Relaxed structures: F-43m CdTe(110) on Cmcm YBO3(100)

2 cells of CdTe(110) on 1 of YBO3(100), with [001] along [010]; the film is strained by −0.1% and −4.5% in the plane and +2.0% along its normal. The learned potential PET-MAD placed the film on the substrate, for up to three pairs of terminations. DFT then relaxed up to 6 Å on each side of the interface, with the rest of the substrate held and the rest of the film rigid, and the same atoms of each slab alone.

The interface (24 B, 20 Cd, 72 O, 20 Te and 24 Y atoms), relaxed in r2SCAN+rVV10:
160
Lattice="6.5191 0 0 0 8.8158 0 0 0 57.6" pbc="T T F"
O 2.041 0.922 6.567
O 2.041 3.487 6.569
O 4.481 5.329 6.565
O 4.48 7.894 6.565
Y -0.001 0 6.896
Y 0.003 4.41 6.895
B 1.791 2.205 7.132
B 4.728 6.612 7.13
O 0.221 2.204 7.307
O 6.301 6.612 7.307
Y 3.259 0 8.36
Y 3.26 4.408 8.363
O 2.461 2.203 8.509
O 4.06 6.611 8.508
O 5.298 0.928 8.599
B 5.988 2.205 8.603
O 5.303 3.486 8.601
O 1.223 5.336 8.601
B 0.532 6.613 8.605
O 1.217 7.893 8.602
O 0.357 2.203 9.779
O 6.162 6.61 9.78
B 1.883 2.203 9.906
B 4.636 6.611 9.905
Y 0 0 10.525
O 2.224 0.961 10.529
O 2.225 3.446 10.527
Y 0 4.407 10.525
O 4.294 5.369 10.528
O 4.295 7.854 10.527
O 5.487 0.953 12.226
O 5.487 3.455 12.226
O 1.032 5.361 12.226
O 1.032 7.862 12.226
Y 3.26 0 12.283
Y 3.26 4.408 12.283
B 5.127 2.204 12.845
B 1.392 6.612 12.845
O 3.627 2.204 12.98
O 2.892 6.612 12.98
Y 0 0 14.211
O 2.052 0.935 14.211
B 2.76 2.204 14.211
O 5.753 2.204 14.211
O 2.052 3.472 14.211
Y 0 4.408 14.211
O 4.467 5.343 14.211
O 0.766 6.612 14.211
B 3.759 6.612 14.211
O 4.467 7.88 14.211
O 3.627 2.204 15.441
O 2.892 6.612 15.441
B 5.127 2.204 15.576
B 1.392 6.612 15.576
Y 3.26 0 16.138
Y 3.26 4.408 16.138
O 5.487 0.953 16.195
O 5.487 3.455 16.195
O 1.032 5.361 16.195
O 1.032 7.862 16.195
Y 0 0 17.938
O 2.228 0.953 17.881
O 2.228 3.455 17.881
Y 0 4.408 17.938
O 4.291 5.361 17.881
O 4.291 7.862 17.881
B 1.868 2.204 18.499
B 4.651 6.612 18.499
O 0.368 2.204 18.634
O 6.152 6.612 18.634
Y 3.26 0 19.865
O 5.312 0.935 19.865
O 2.494 2.204 19.865
B 6.02 2.204 19.865
O 5.312 3.472 19.865
Y 3.26 4.408 19.865
O 1.207 5.343 19.865
B 0.499 6.612 19.865
O 4.026 6.612 19.865
O 1.207 7.88 19.865
O 0.368 2.204 21.095
O 6.152 6.612 21.095
B 1.868 2.204 21.231
B 4.651 6.612 21.231
Y 0 0 21.792
O 2.228 0.953 21.849
O 2.228 3.455 21.849
Y 0 4.408 21.792
O 4.291 5.361 21.849
O 4.291 7.862 21.849
O 5.499 0.955 23.544
O 5.499 3.453 23.544
O 1.018 5.363 23.547
O 1.018 7.861 23.547
Y 3.26 0.001 23.583
Y 3.26 4.407 23.583
B 5.146 2.204 24.159
B 1.373 6.612 24.159
O 3.634 2.204 24.267
O 2.885 6.612 24.257
O 2.068 0.934 25.511
B 2.781 2.204 25.49
O 5.773 2.204 25.534
O 2.068 3.475 25.511
O 4.451 5.339 25.504
O 0.746 6.612 25.54
B 3.739 6.612 25.481
O 4.451 7.885 25.504
Y 0 0 25.57
Y 0 4.408 25.57
O 3.642 2.204 26.695
O 2.877 6.612 26.672
B 5.131 2.204 26.911
B 1.405 6.612 26.907
Y 3.268 0.007 27.366
Y 3.268 4.402 27.366
O 5.442 0.932 27.515
O 5.442 3.476 27.515
O 1.104 5.333 27.516
O 1.104 7.891 27.516
Cd 0.02 4.436 29.284
Cd 0.02 8.789 29.284
Te 4.363 6.612 29.366
Te 2.179 2.204 29.602
Cd 3.945 2.204 31.828
Te 5.937 0.156 32.042
Te 5.937 4.252 32.042
Cd 4.46 6.612 32.188
Cd 0.994 0.001 34.357
Te 2.714 2.204 34.357
Cd 0.994 4.409 34.357
Te 2.714 6.612 34.357
Te 5.973 0.001 36.711
Cd 4.254 2.205 36.712
Te 5.973 4.408 36.711
Cd 4.254 6.613 36.712
Cd 0.994 0.001 39.066
Te 2.714 2.204 39.065
Cd 0.994 4.409 39.066
Te 2.714 6.612 39.065
Te 5.973 0.001 41.419
Cd 4.254 2.205 41.42
Te 5.973 4.408 41.419
Cd 4.254 6.613 41.42
Cd 0.994 0.001 43.774
Te 2.714 2.204 43.773
Cd 0.994 4.409 43.774
Te 2.714 6.612 43.773
Te 5.973 0.001 46.127
Cd 4.254 2.205 46.128
Te 5.973 4.408 46.127
Cd 4.254 6.613 46.128
Te 2.64 2.22 48.413
Te 2.64 6.628 48.413
Cd 0.897 0.018 48.582
Cd 0.897 4.425 48.582
Cd 4.728 2.219 50.201
Cd 4.728 6.627 50.201
Te 6.13 0.015 51.063
Te 6.13 4.423 51.063

The strained slab of F-43m CdTe(110) alone (20 Cd and 20 Te atoms), relaxed in r2SCAN+rVV10:
40
Lattice="6.5191 0 0 0 8.8158 0 0 0 35.84" pbc="T T F"
Te 2.851 2.214 7.1
Te 2.851 6.622 7.1
Cd 1.449 0.011 7.962
Cd 1.448 4.418 7.962
Cd 4.136 2.217 9.58
Cd 4.136 6.624 9.581
Te 5.878 0.011 9.75
Te 5.879 4.42 9.75
Te 2.692 2.2 12.034
Cd 0.973 4.404 12.034
Te 2.692 6.608 12.034
Cd 0.973 8.812 12.034
Cd 4.232 2.2 14.388
Te 5.952 4.404 14.388
Cd 4.232 6.608 14.388
Te 5.952 8.812 14.388
Te 2.692 2.2 16.742
Cd 0.973 4.404 16.742
Te 2.692 6.608 16.742
Cd 0.973 8.812 16.742
Cd 4.232 2.2 19.097
Te 5.952 4.404 19.096
Cd 4.232 6.608 19.097
Te 5.952 8.812 19.096
Te 2.692 2.2 21.45
Te 2.692 6.608 21.45
Cd 0.973 4.404 21.451
Cd 0.973 8.812 21.451
Cd 4.232 2.2 23.805
Te 5.952 4.404 23.804
Cd 4.232 6.608 23.805
Te 5.952 8.812 23.804
Te 2.618 2.216 26.09
Te 2.618 6.623 26.09
Cd 0.875 0.013 26.258
Cd 0.875 4.421 26.258
Cd 4.707 2.215 27.878
Cd 4.707 6.622 27.878
Te 6.109 0.01 28.74
Te 6.109 4.418 28.74
